Relaxed structures: R3m Sb2TeSe2(0001) on Ia-3 Dy2O3(110)

11 cells of Sb2TeSe2(0001) on 2 of Dy2O3(110), with [41-50] along [001]; the film is strained by +2.2% and −4.1% in the plane and +1.5% along its normal. The learned potential PET-MAD placed the film on the substrate, for up to three pairs of terminations. DFT then relaxed up to 6 Å on each side of the interface, with the rest of the substrate held and the rest of the film rigid, and the same atoms of each slab alone.

The interface (80 Dy, 120 O, 66 Sb, 66 Se and 33 Te atoms), relaxed in r2SCAN+rVV10:
365
Lattice="6.1025 8.6302 0 -12.205 8.6302 0 0 0 60.48" pbc="T T F"
O 0.855 4.252 6.686
O -8.381 10.965 6.747
O 0.773 10.965 6.747
O -2.197 12.883 6.686
O -2.51 5.915 6.904
O -6.71 6.97 6.944
O 2.444 6.97 6.944
Dy -7.895 8.844 6.872
Dy 1.259 8.844 6.872
O -5.561 14.545 6.904
Dy 1.538 2.22 7.052
Dy -4.55 6.518 7.082
Dy 4.603 6.518 7.082
Dy -1.514 10.85 7.052
Dy -1.242 4.162 7.23
Dy -4.293 12.792 7.23
O -0.663 1.954 7.255
O -9.94 8.647 7.295
O -0.786 8.647 7.295
O -3.714 10.584 7.255
Dy -7.433 5.336 8.397
Dy 1.72 5.336 8.397
O -3.91 7.819 8.635
O 5.244 7.819 8.635
O -5.121 5.219 8.674
Dy -1.712 7.254 8.71
O -6.963 9.442 8.696
O 2.191 9.442 8.696
O -8.172 13.849 8.674
Dy -4.764 15.884 8.71
Dy -7.804 11.621 8.787
Dy 1.349 11.621 8.787
O -2.562 3.377 8.932
O -0.466 5.39 8.932
O -5.613 12.008 8.932
O -3.517 14.021 8.932
Dy -1.689 1.255 9.037
O 2.08 3.1 8.972
Dy -4.74 9.885 9.037
O -0.971 11.73 8.972
O -9.888 8.53 10.347
O -0.734 8.53 10.347
O -7.102 6.427 10.422
O 2.052 6.427 10.422
Dy -4.781 6.618 10.467
Dy 4.372 6.618 10.467
O -0.462 2.306 10.612
O -3.514 10.936 10.612
Dy -1.512 4.323 10.686
Dy -7.633 8.63 10.699
Dy 1.521 8.63 10.699
Dy -4.564 12.954 10.686
O -2.577 6.33 10.75
O -5.628 14.96 10.75
Dy -10.474 10.652 10.915
Dy -1.32 10.652 10.915
O -8.157 10.84 10.915
O 0.997 10.84 10.915
O -5.364 8.703 11.01
O 3.79 8.703 11.01
Dy -10.483 7.412 12.312
Dy -1.329 7.412 12.312
O -2.576 3.229 12.387
O -5.106 5.572 12.398
O -5.628 11.86 12.387
O -8.157 14.202 12.398
O -0.475 5.247 12.476
O -3.526 13.878 12.476
Dy -1.329 1.357 12.552
O 2.054 3.459 12.629
Dy -7.431 5.672 12.552
Dy 1.722 5.672 12.552
Dy -4.38 9.987 12.552
O -0.997 12.089 12.629
O -8.301 7.831 12.707
O 0.852 7.831 12.707
O -11.353 9.435 12.717
O -2.199 9.435 12.717
Dy -4.774 3.375 12.793
Dy -7.825 12.006 12.793
O -5.25 8.624 14.101
O 3.904 8.624 14.101
Dy -1.722 4.454 14.18
O -2.324 6.708 14.19
Dy -4.774 13.084 14.18
O -5.375 15.338 14.19
O -8.427 10.47 14.332
O 0.727 10.47 14.332
Dy 1.526 2.158 14.421
Dy -4.577 6.473 14.421
Dy 4.577 6.473 14.421
Dy -1.526 10.788 14.421
O -0.727 2.476 14.509
O -3.779 11.106 14.509
O -3.904 4.321 14.741
O -6.83 6.237 14.652
O 2.324 6.237 14.652
Dy -7.431 8.491 14.662
Dy 1.722 8.491 14.662
O -6.955 12.951 14.741
Dy -1.329 0.94 16.049
Dy -4.38 9.57 16.049
O 2.199 3.51 16.124
O -0.852 5.114 16.135
O -0.852 12.14 16.124
O -3.904 13.744 16.135
O -11.208 9.486 16.213
O -2.054 9.486 16.213
Dy -1.722 7.273 16.289
Dy -7.825 11.588 16.289
Dy 1.329 11.588 16.289
Dy -4.774 15.904 16.289
O -4.048 7.374 16.444
O 5.106 7.374 16.444
O -8.679 7.698 16.366
O 0.475 7.698 16.366
Dy -7.825 5.533 16.53
Dy 1.329 5.533 16.53
O -6.577 9.716 16.454
O 2.576 9.716 16.454
O -3.779 4.233 17.838
O -6.83 12.863 17.838
O -0.997 2.112 17.927
Dy 1.329 2.297 17.917
O -4.048 10.743 17.927
Dy -1.722 10.927 17.917
O -6.577 6.612 18.069
O 2.576 6.612 18.069
Dy -1.526 4.315 18.158
Dy -7.628 8.63 18.158
Dy 1.526 8.63 18.158
O -8.679 10.648 18.246
O 0.475 10.648 18.246
Dy -4.577 12.945 18.158
Dy -4.38 6.334 18.399
O -2.054 6.518 18.389
Dy -7.431 14.964 18.399
O -5.106 15.148 18.389
O 0.727 4.397 18.477
O -2.324 13.028 18.477
Dy -4.368 3.116 19.779
O 0.463 7.528 19.843
Dy -7.42 11.742 19.774
O -8.691 7.533 19.851
O -6.57 9.56 19.943
O 2.583 9.562 19.933
O -11.21 9.868 19.873
O -2.051 9.867 19.87
Dy -1.334 1.366 20.015
Dy -7.413 5.665 20.013
Dy 1.74 5.661 20.013
Dy -4.382 9.992 20.013
O -4.043 7.78 20.091
O 5.11 7.782 20.096
O -2.184 3.545 20.212
O -5.243 5.133 20.183
Dy -1.743 7.684 20.234
O -5.233 12.174 20.203
O -8.287 13.763 20.193
Dy -4.795 16.319 20.236
O 0.876 4.274 21.596
Dy -7.817 8.736 21.637
Dy 1.342 8.733 21.622
O -8.467 10.983 21.588
O 0.711 10.989 21.613
O -2.151 12.902 21.599
O -2.333 6.18 21.84
O -5.377 14.815 21.847
Dy -10.694 10.758 21.925
Dy -1.53 10.752 21.92
Dy -4.618 6.5 21.979
Dy 4.532 6.506 21.984
O -6.856 6.764 21.97
O 2.3 6.765 21.956
O -0.751 1.923 22.128
O -3.792 10.558 22.118
Dy -1.341 4.195 22.239
O -0.84 8.61 22.246
Dy -4.382 12.822 22.213
O -10 8.607 22.262
Dy 1.736 5.142 23.436
Dy -1.302 13.759 23.434
O -5.157 5.028 23.469
O 2.292 9.441 23.463
O -6.892 9.456 23.499
O -8.227 13.698 23.497
Dy -1.738 7.273 23.622
O -3.824 7.919 23.569
O 5.347 7.905 23.613
Dy 1.312 11.549 23.631
Dy -7.847 11.585 23.594
Dy -4.77 15.878 23.631
O -2.561 3.299 23.827
Dy -4.874 9.844 23.85
O -5.631 11.937 23.756
O 2.095 2.987 23.883
O -0.395 5.596 23.852
Dy 4.304 9.838 23.865
O -0.938 11.588 23.886
O -3.427 14.19 23.863
Te -2.497 5.016 26.428
Te 0.361 1.943 26.472
Te -4.146 12.136 26.475
Te -6.974 15.241 26.511
Te -9.112 7.456 26.626
Te -5.279 8.147 26.647
Te -1.326 9.022 26.569
Te 1.449 5.894 26.683
Te 2.458 9.789 26.687
Te -0.276 12.947 26.661
Te -8.003 11.343 26.782
Sb -2.994 7.311 28.243
Sb -0.317 4.225 28.254
Sb 4.786 8.971 28.287
Sb -2.024 11.347 28.33
Sb -4.784 14.458 28.311
Sb -4.122 3.482 28.443
Sb -5.728 10.505 28.397
Sb -6.918 6.53 28.538
Sb 0.817 8.16 28.546
Sb -9.687 9.672 28.465
Sb -8.594 13.685 28.485
Se -1.961 2.61 30.237
Se 1.898 3.416 30.246
Se -4.745 5.785 30.243
Se -0.849 6.499 30.226
Se -7.536 8.93 30.235
Se -2.527 13.576 30.227
Se -5.296 16.681 30.226
Se 3.021 7.358 30.26
Se -3.612 9.653 30.305
Se 0.276 10.459 30.252
Se -6.379 12.812 30.282
Sb 0.227 1.724 32.099
Sb -2.547 4.862 32.099
Sb 1.336 5.647 32.099
Sb -9.205 7.216 32.099
Sb -5.321 8.001 32.099
Sb -1.438 8.785 32.099
Sb 2.446 9.57 32.099
Sb -8.095 11.139 32.099
Sb -4.212 11.923 32.099
Sb -0.328 12.708 32.099
Sb -6.986 15.062 32.099
Se -4.219 3.286 33.622
Se -0.335 4.07 33.622
Se -6.992 6.424 33.622
Se -3.109 7.208 33.622
Se 0.774 7.993 33.622
Se 4.658 8.778 33.622
Se -9.766 9.562 33.622
Se -5.883 10.347 33.622
Se -2 11.131 33.622
Se -8.657 13.485 33.622
Se -4.773 14.27 33.622
Te -1.962 2.619 36.672
Te 1.921 3.404 36.672
Te -4.736 5.757 36.672
Te -0.853 6.542 36.672
Te 3.031 7.326 36.672
Te -11.393 8.111 36.672
Te -7.51 8.895 36.672
Te -3.626 9.68 36.672
Te 0.257 10.464 36.672
Te -6.4 12.818 36.672
Te -2.517 13.603 36.672
Sb 0.244 1.792 38.461
Sb -2.53 4.93 38.461
Sb 1.353 5.715 38.461
Sb -9.187 7.284 38.461
Sb -5.304 8.069 38.461
Sb -1.421 8.853 38.461
Sb 2.463 9.638 38.461
Sb -8.078 11.207 38.461
Sb -4.194 11.991 38.461
Sb -0.311 12.776 38.461
Sb -6.968 15.13 38.461
Se -4.2 3.341 40.336
Se -0.316 4.126 40.336
Se -6.974 6.48 40.336
Se -3.09 7.264 40.336
Se 0.793 8.049 40.336
Se 4.676 8.833 40.336
Se -9.748 9.618 40.336
Se -5.864 10.403 40.336
Se -1.981 11.187 40.336
Se -8.638 13.541 40.336
Se -4.755 14.325 40.336
Sb -1.992 2.509 42.161
Sb 1.891 3.293 42.161
Sb -4.766 5.647 42.161
Sb -0.883 6.431 42.161
Sb 3 7.216 42.161
Sb -7.54 8.785 42.161
Sb -3.657 9.57 42.161
Sb 0.226 10.354 42.161
Sb -6.431 12.708 42.161
Sb -2.547 13.492 42.161
Sb -5.321 16.631 42.161
Se 0.22 1.716 43.685
Se -2.554 4.855 43.685
Se 1.329 5.639 43.685
Se -9.212 7.208 43.685
Se -5.328 7.993 43.685
Se -1.445 8.778 43.685
Se 2.439 9.562 43.685
Se -8.102 11.131 43.685
Se -4.219 11.916 43.685
Se -0.335 12.7 43.685
Se -6.992 15.054 43.685
Te -4.181 3.404 46.735
Te -0.298 4.188 46.735
Te -6.955 6.542 46.735
Te -3.072 7.326 46.735
Te 0.812 8.111 46.735
Te 4.695 8.895 46.735
Te -9.729 9.68 46.735
Te -5.845 10.464 46.735
Te -1.962 11.249 46.735
Te -8.619 13.603 46.735
Te -4.736 14.387 46.735
Sb -1.975 2.577 48.523
Sb 1.908 3.361 48.523
Sb -4.749 5.715 48.523
Sb -0.866 6.499 48.523
Sb 3.018 7.284 48.523
Sb -11.406 8.069 48.523
Sb -7.523 8.853 48.523
Sb -3.64 9.638 48.523
Sb 0.244 10.422 48.523
Sb -6.413 12.776 48.523
Sb -2.53 13.56 48.523
Se 0.218 1.725 50.387
Se -2.555 4.863 50.387
Se 1.328 5.648 50.387
Se -9.213 7.217 50.387
Se -5.329 8.002 50.387
Se -1.446 8.786 50.387
Se 2.438 9.571 50.387
Se -8.103 11.14 50.387
Se -4.22 11.925 50.387
Se -0.336 12.709 50.387
Se -6.994 15.063 50.387
Sb -4.242 3.218 52.234
Sb -0.359 4.002 52.234
Sb -7.016 6.356 52.234
Sb -3.133 7.141 52.234
Sb 0.751 7.925 52.234
Sb 4.634 8.71 52.234
Sb -9.79 9.494 52.234
Sb -5.906 10.279 52.234
Sb -2.023 11.063 52.234
Sb -8.68 13.417 52.234
Sb -4.797 14.202 52.234
Se -2.033 2.42 53.752
Se 1.85 3.204 53.752
Se -4.807 5.558 53.752
Se -0.924 6.342 53.752
Se 2.96 7.127 53.752
Se -7.581 8.696 53.752
Se -3.697 9.481 53.752
Se 0.186 10.265 53.752
Se -6.471 12.619 53.752
Se -2.588 13.403 53.752
Se -5.362 16.542 53.752

The strained slab of R3m Sb2TeSe2(0001) alone (66 Sb, 66 Se and 33 Te atoms), relaxed in r2SCAN+rVV10:
165
Lattice="6.1025 8.6302 0 -12.205 8.6302 0 0 0 40.32" pbc="T T F"
Te 0.302 1.941 6.594
Te -2.472 5.08 6.594
Te 1.412 5.865 6.594
Te -9.129 7.433 6.594
Te -5.245 8.218 6.594
Te -1.362 9.003 6.593
Te 2.52 9.787 6.593
Te -8.019 11.356 6.594
Te -4.136 12.14 6.593
Te -0.253 12.924 6.594
Te -6.91 15.279 6.594
Sb -4.159 3.46 8.374
Sb -0.275 4.245 8.375
Sb -6.932 6.598 8.375
Sb -3.048 7.383 8.375
Sb 0.834 8.167 8.375
Sb 4.717 8.951 8.375
Sb -9.706 9.737 8.374
Sb -5.822 10.521 8.375
Sb -1.939 11.305 8.375
Sb -8.597 13.659 8.375
Sb -4.714 14.443 8.375
Se -1.958 2.616 10.225
Se 1.926 3.401 10.225
Se -4.731 5.754 10.225
Se -0.848 6.539 10.225
Se 3.035 7.323 10.225
Se -11.388 8.108 10.225
Se -7.505 8.892 10.225
Se -3.622 9.677 10.225
Se 0.262 10.461 10.225
Se -6.396 12.815 10.225
Se -2.512 13.6 10.225
Sb 0.233 1.727 12.073
Sb -2.54 4.866 12.073
Sb 1.343 5.65 12.073
Sb -9.198 7.219 12.073
Sb -5.314 8.004 12.073
Sb -1.431 8.788 12.073
Sb 2.452 9.573 12.073
Sb -8.088 11.142 12.073
Sb -4.205 11.927 12.073
Sb -0.321 12.711 12.073
Sb -6.979 15.065 12.073
Se -4.212 3.289 13.597
Se -0.328 4.074 13.597
Se -6.986 6.427 13.597
Se -3.102 7.212 13.597
Se 0.781 7.996 13.597
Se 4.665 8.781 13.597
Se -9.759 9.566 13.597
Se -5.876 10.35 13.597
Se -1.993 11.135 13.597
Se -8.65 13.488 13.597
Se -4.766 14.273 13.597
Te -1.955 2.622 16.647
Te 1.928 3.407 16.647
Te -4.729 5.761 16.647
Te -0.846 6.545 16.647
Te 3.038 7.33 16.647
Te -11.386 8.114 16.647
Te -7.503 8.899 16.647
Te -3.619 9.683 16.647
Te 0.264 10.468 16.647
Te -6.393 12.822 16.647
Te -2.51 13.606 16.647
Sb 0.251 1.795 18.435
Sb -2.523 4.934 18.435
Sb 1.36 5.718 18.435
Sb -9.18 7.287 18.435
Sb -5.297 8.072 18.435
Sb -1.414 8.857 18.435
Sb 2.47 9.641 18.435
Sb -8.071 11.21 18.435
Sb -4.188 11.995 18.435
Sb -0.304 12.779 18.435
Sb -6.961 15.133 18.435
Se -4.193 3.345 20.31
Se -0.31 4.13 20.31
Se -6.967 6.483 20.31
Se -3.083 7.268 20.31
Se 0.8 8.052 20.31
Se 4.683 8.837 20.31
Se -9.741 9.621 20.31
Se -5.857 10.406 20.31
Se -1.974 11.191 20.31
Se -8.631 13.544 20.31
Se -4.748 14.329 20.31
Sb -1.986 2.512 22.135
Sb 1.898 3.297 22.135
Sb -4.76 5.65 22.135
Sb -0.876 6.435 22.135
Sb 3.007 7.219 22.135
Sb -7.533 8.788 22.135
Sb -3.65 9.573 22.135
Sb 0.233 10.358 22.135
Sb -6.424 12.711 22.135
Sb -2.54 13.496 22.135
Sb -5.314 16.634 22.135
Se 0.226 1.72 23.659
Se -2.547 4.858 23.659
Se 1.336 5.643 23.659
Se -9.205 7.212 23.659
Se -5.321 7.996 23.659
Se -1.438 8.781 23.659
Se 2.446 9.566 23.659
Se -8.095 11.135 23.659
Se -4.212 11.919 23.659
Se -0.328 12.704 23.659
Se -6.986 15.057 23.659
Te -4.174 3.407 26.709
Te -0.291 4.191 26.709
Te -6.948 6.545 26.709
Te -3.065 7.33 26.709
Te 0.819 8.114 26.709
Te 4.702 8.899 26.709
Te -9.722 9.683 26.709
Te -5.838 10.468 26.709
Te -1.955 11.252 26.709
Te -8.612 13.606 26.709
Te -4.729 14.391 26.709
Sb -1.968 2.58 28.497
Sb 1.915 3.365 28.497
Sb -4.742 5.718 28.497
Sb -0.859 6.503 28.497
Sb 3.025 7.287 28.497
Sb -11.399 8.072 28.497
Sb -7.516 8.857 28.497
Sb -3.633 9.641 28.497
Sb 0.251 10.426 28.497
Sb -6.407 12.779 28.497
Sb -2.523 13.564 28.497
Se 0.225 1.728 30.361
Se -2.549 4.867 30.361
Se 1.335 5.651 30.361
Se -9.206 7.221 30.361
Se -5.322 8.005 30.361
Se -1.439 8.79 30.361
Se 2.445 9.574 30.361
Se -8.096 11.143 30.361
Se -4.213 11.928 30.361
Se -0.329 12.712 30.361
Se -6.987 15.066 30.361
Sb -4.235 3.221 32.209
Sb -0.352 4.006 32.209
Sb -7.009 6.359 32.209
Sb -3.126 7.144 32.209
Sb 0.758 7.928 32.209
Sb 4.641 8.713 32.209
Sb -9.783 9.498 32.209
Sb -5.9 10.282 32.209
Sb -2.016 11.067 32.209
Sb -8.673 13.421 32.209
Sb -4.79 14.205 32.209
Se -2.026 2.423 33.726
Se 1.857 3.208 33.726
Se -4.8 5.561 33.726
Se -0.917 6.346 33.726
Se 2.967 7.13 33.726
Se -7.574 8.7 33.726
Se -3.69 9.484 33.726
Se 0.193 10.269 33.726
Se -6.464 12.622 33.726
Se -2.581 13.407 33.726
Se -5.355 16.545 33.726

The interface (80 Dy, 120 O, 66 Sb, 66 Se and 33 Te atoms), relaxed in r2SCAN+rVV10:
365
Lattice="6.1025 8.6302 0 -12.205 8.6302 0 0 0 60.48" pbc="T T F"
O -3.74 7.994 6.746
O 5.414 7.994 6.746
O -7.06 9.449 6.735
O 2.094 9.449 6.735
O -5.233 5.131 6.818
Dy 1.732 5.115 6.779
Dy -1.32 13.746 6.779
O -8.284 13.761 6.818
O -0.434 5.513 6.944
O -3.485 14.143 6.944
Dy -1.75 7.255 6.997
Dy -7.833 11.553 6.98
Dy 1.32 11.553 6.98
Dy -4.801 15.885 6.997
O 2.042 3.065 7.067
O -2.672 3.267 7.131
O -1.009 11.695 7.067
O -5.723 11.897 7.131
Dy -4.907 9.812 7.157
Dy 4.247 9.812 7.157
Dy -4.766 6.594 8.361
Dy 4.388 6.594 8.361
O -9.911 8.537 8.365
O -0.758 8.537 8.365
O -7.12 6.392 8.491
O 2.034 6.392 8.491
O -0.49 2.267 8.65
Dy -1.495 4.277 8.616
O -3.541 10.897 8.65
Dy -4.546 12.907 8.616
Dy -7.655 8.612 8.682
Dy 1.499 8.612 8.682
O -2.559 6.322 8.769
O -5.611 14.952 8.769
O -5.421 8.723 9.017
O 3.733 8.723 9.017
Dy -10.522 10.642 8.968
Dy -1.368 10.642 8.968
O -8.19 10.804 9.007
O 0.964 10.804 9.007
O -2.567 3.245 10.431
O -5.09 5.603 10.408
Dy -1.329 7.393 10.382
O -5.618 11.875 10.431
O -8.141 14.234 10.408
Dy -4.38 16.023 10.382
O -0.474 5.253 10.514
O -3.526 13.883 10.514
Dy -1.348 1.363 10.594
Dy -7.429 5.671 10.609
Dy 1.725 5.671 10.609
Dy -4.399 9.993 10.594
O 2.048 3.466 10.679
O -1.004 12.096 10.679
Dy -4.761 3.39 10.832
O -8.321 7.826 10.753
O 0.833 7.826 10.753
O -11.358 9.418 10.769
O -2.204 9.418 10.769
Dy -7.813 12.021 10.832
O -5.25 8.624 12.144
O 3.904 8.624 12.144
Dy -1.722 4.454 12.223
O -2.324 6.708 12.233
Dy -4.774 13.084 12.223
O -5.375 15.338 12.233
O -8.427 10.47 12.376
O 0.727 10.47 12.376
Dy 1.526 2.158 12.464
Dy -4.577 6.473 12.464
Dy 4.577 6.473 12.464
Dy -1.526 10.788 12.464
O -0.727 2.476 12.553
O -3.779 11.106 12.553
O -6.83 6.237 12.695
O 2.324 6.237 12.695
Dy -7.431 8.491 12.705
Dy 1.722 8.491 12.705
O -3.904 4.321 12.784
O -6.955 12.951 12.784
Dy -1.329 0.94 14.092
Dy -4.38 9.57 14.092
O 2.199 3.51 14.167
O -0.852 5.114 14.178
O -0.852 12.14 14.167
O -3.904 13.744 14.178
Dy -1.722 7.273 14.332
O -11.208 9.486 14.256
O -2.054 9.486 14.256
Dy -7.825 11.588 14.332
Dy 1.329 11.588 14.332
Dy -4.774 15.904 14.332
O -8.679 7.698 14.409
O 0.475 7.698 14.409
O -4.048 7.374 14.487
O 5.106 7.374 14.487
O -6.577 9.716 14.498
O 2.576 9.716 14.498
Dy -7.825 5.533 14.573
Dy 1.329 5.533 14.573
O -3.779 4.233 15.881
O -6.83 12.863 15.881
O -0.997 2.112 15.97
Dy 1.329 2.297 15.96
O -4.048 10.743 15.97
Dy -1.722 10.927 15.96
O -6.577 6.612 16.113
O 2.576 6.612 16.113
Dy -1.526 4.315 16.201
Dy -7.628 8.63 16.201
Dy 1.526 8.63 16.201
Dy -4.577 12.945 16.201
O -8.679 10.648 16.29
O 0.475 10.648 16.29
Dy -4.38 6.334 16.442
O -2.054 6.518 16.432
Dy -7.431 14.964 16.442
O -5.106 15.148 16.432
O 0.727 4.397 16.521
O -2.324 13.028 16.521
Dy -4.38 3.097 17.829
Dy -7.432 11.727 17.829
O -8.679 7.545 17.904
O 0.475 7.545 17.904
O -11.208 9.887 17.915
O -2.054 9.887 17.915
O -6.577 9.563 17.993
O 2.576 9.563 17.993
Dy -1.329 1.357 18.07
Dy -7.431 5.672 18.07
Dy 1.722 5.672 18.07
O -4.048 7.774 18.146
O 5.106 7.774 18.146
Dy -4.38 9.987 18.07
O -2.199 3.516 18.224
O -5.25 5.12 18.235
O -5.25 12.146 18.224
O -8.301 13.75 18.235
Dy -10.876 7.691 18.31
Dy -1.722 7.691 18.31
O 0.835 4.319 19.609
O -2.212 12.941 19.611
Dy -7.831 8.776 19.693
Dy 1.322 8.777 19.694
O -8.424 11.024 19.696
O 0.729 11.018 19.698
O -2.321 6.162 19.873
Dy -4.573 6.488 19.929
Dy 4.58 6.485 19.926
Dy -10.674 10.785 19.912
Dy -1.526 10.776 19.931
O -5.376 14.786 19.87
O -6.83 6.801 20.006
O 2.328 6.803 20.002
O -0.725 1.921 20.184
Dy -1.317 4.18 20.153
O -3.78 10.548 20.178
Dy -4.365 12.795 20.158
O -10.023 8.627 20.268
O -0.861 8.623 20.26
Dy -7.401 5.285 21.569
Dy 1.751 5.296 21.562
O -6.916 9.469 21.618
O 2.251 9.465 21.634
O -5.111 5.19 21.683
O -3.922 7.818 21.682
O 5.226 7.832 21.691
O -8.165 13.824 21.69
Dy -7.79 11.625 21.805
Dy 1.359 11.633 21.802
O 2.081 3.073 21.903
O -2.519 3.399 21.926
Dy -1.743 7.281 21.902
O -0.962 11.693 21.929
O -5.57 12.025 21.943
Dy -4.796 15.881 21.891
O -0.474 5.394 21.993
O -3.525 14.014 21.99
Dy -1.657 1.257 22.162
Dy -4.703 9.865 22.177
O -7.083 6.507 23.33
O 2.075 6.554 23.305
O -9.894 8.603 23.293
O -0.723 8.671 23.269
Dy -4.814 6.678 23.379
Dy 4.337 6.686 23.369
Dy -1.485 4.365 23.545
Dy -7.586 8.655 23.528
Dy 1.549 8.677 23.539
O -3.388 11.037 23.541
O -0.372 2.414 23.605
Dy -4.511 12.951 23.554
O -2.716 6.115 23.677
Dy -10.392 10.6 23.709
O -5.787 14.704 23.68
Dy -1.223 10.653 23.782
O -8.202 10.841 23.806
O 0.983 10.894 23.823
O -5.419 8.704 23.939
O 3.746 8.747 24.008
Te -1.6 1.406 26.235
Te -3.194 8.584 26.416
Te -6.024 11.692 26.446
Te -4.862 15.682 26.43
Te -4.326 4.633 26.492
Te -0.348 5.462 26.538
Te -2.066 12.583 26.495
Te 3.448 6.186 26.595
Te -7.078 7.803 26.658
Te 0.671 9.37 26.65
Te -9.823 10.986 26.759
Sb -2.042 3.707 28.137
Sb -3.777 10.896 28.134
Sb -11.656 9.329 28.228
Sb -6.491 14.017 28.23
Sb -8.848 6.266 28.345
Sb -1.073 7.784 28.323
Sb 2.955 8.568 28.296
Sb -4.786 6.912 28.351
Sb 0.126 11.728 28.428
Sb 1.751 4.645 28.51
Sb -7.598 10.043 28.49
Se -6.551 5.357 30.145
Se -9.353 8.498 30.115
Se 2.297 10.862 30.147
Se 0.067 2.992 30.153
Se -2.701 6.11 30.201
Se 1.198 6.937 30.208
Se 5.088 7.666 30.222
Se -5.421 9.258 30.179
Se -1.574 10.042 30.158
Se -8.225 12.431 30.2
Se -4.345 13.168 30.229
Sb -1.602 1.319 32.03
Sb -4.376 4.457 32.03
Sb -0.493 5.241 32.03
Sb 3.391 6.026 32.03
Sb -7.15 7.595 32.03
Sb -3.266 8.38 32.03
Sb 0.617 9.164 32.03
Sb -9.924 10.733 32.03
Sb -6.04 11.518 32.03
Sb -2.157 12.302 32.03
Sb -4.931 15.441 32.03
Se -2.164 3.665 33.554
Se 1.719 4.449 33.554
Se -4.938 6.803 33.554
Se -1.054 7.588 33.554
Se 2.829 8.372 33.554
Se -11.595 9.157 33.554
Se -7.712 9.941 33.554
Se -3.828 10.726 33.554
Se 0.055 11.51 33.554
Se -6.602 13.864 33.554
Se -2.719 14.649 33.554
Te 0.093 2.998 36.604
Te -6.564 5.352 36.604
Te -2.681 6.136 36.604
Te 1.202 6.921 36.604
Te 5.086 7.705 36.604
Te -9.338 8.49 36.604
Te -5.455 9.274 36.604
Te -1.572 10.059 36.604
Te 2.312 10.844 36.604
Te -8.229 12.413 36.604
Te -4.345 13.197 36.604
Sb -1.585 1.387 38.392
Sb -4.359 4.525 38.392
Sb -0.475 5.309 38.392
Sb 3.408 6.094 38.392
Sb -7.133 7.663 38.392
Sb -3.249 8.448 38.392
Sb 0.634 9.232 38.392
Sb -9.906 10.801 38.392
Sb -6.023 11.586 38.392
Sb -2.14 12.37 38.392
Sb -4.913 15.509 38.392
Se -2.145 3.721 40.267
Se 1.738 4.505 40.267
Se -4.919 6.859 40.267
Se -1.036 7.643 40.267
Se 2.848 8.428 40.267
Se -11.576 9.213 40.267
Se -7.693 9.997 40.267
Se -3.809 10.782 40.267
Se 0.074 11.566 40.267
Se -6.583 13.92 40.267
Se -2.7 14.704 40.267
Sb 0.062 2.888 42.092
Sb -6.595 5.241 42.092
Sb -2.712 6.026 42.092
Sb 1.172 6.811 42.092
Sb 5.055 7.595 42.092
Sb -9.369 8.38 42.092
Sb -5.486 9.164 42.092
Sb -1.602 9.949 42.092
Sb 2.281 10.733 42.092
Sb -8.259 12.302 42.092
Sb -4.376 13.087 42.092
Se -1.609 1.311 43.616
Se -4.383 4.449 43.616
Se -0.5 5.234 43.616
Se 3.384 6.018 43.616
Se -7.157 7.588 43.616
Se -3.273 8.372 43.616
Se 0.61 9.157 43.616
Se -9.931 10.726 43.616
Se -6.047 11.51 43.616
Se -2.164 12.295 43.616
Se -4.938 15.433 43.616
Te -2.126 3.783 46.666
Te 1.757 4.567 46.666
Te -4.9 6.921 46.666
Te -1.017 7.705 46.666
Te 2.867 8.49 46.666
Te -11.557 9.274 46.666
Te -7.674 10.059 46.666
Te -3.791 10.844 46.666
Te 0.093 11.628 46.666
Te -6.564 13.982 46.666
Te -2.681 14.767 46.666
Sb 0.079 2.956 48.454
Sb -6.578 5.309 48.454
Sb -2.694 6.094 48.454
Sb 1.189 6.878 48.454
Sb 5.073 7.663 48.454
Sb -9.352 8.448 48.454
Sb -5.468 9.232 48.454
Sb -1.585 10.017 48.454
Sb 2.299 10.801 48.454
Sb -8.242 12.37 48.454
Sb -4.359 13.155 48.454
Se -1.61 1.32 50.318
Se -4.384 4.458 50.318
Se -0.501 5.242 50.318
Se 3.383 6.027 50.318
Se -7.158 7.596 50.318
Se -3.274 8.381 50.318
Se 0.609 9.165 50.318
Se -9.932 10.735 50.318
Se -6.048 11.519 50.318
Se -2.165 12.304 50.318
Se -4.939 15.442 50.318
Sb -2.187 3.597 52.166
Sb 1.696 4.381 52.166
Sb -4.961 6.735 52.166
Sb -1.078 7.52 52.166
Sb 2.806 8.304 52.166
Sb -11.618 9.089 52.166
Sb -7.735 9.873 52.166
Sb -3.852 10.658 52.166
Sb 0.032 11.443 52.166
Sb -6.625 13.796 52.166
Sb -2.742 14.581 52.166
Se 0.022 2.799 53.683
Se -6.636 5.152 53.683
Se -2.752 5.937 53.683
Se 1.131 6.721 53.683
Se 5.015 7.506 53.683
Se -9.409 8.291 53.683
Se -5.526 9.075 53.683
Se -1.643 9.86 53.683
Se 2.241 10.644 53.683
Se -8.3 12.213 53.683
Se -4.416 12.998 53.683
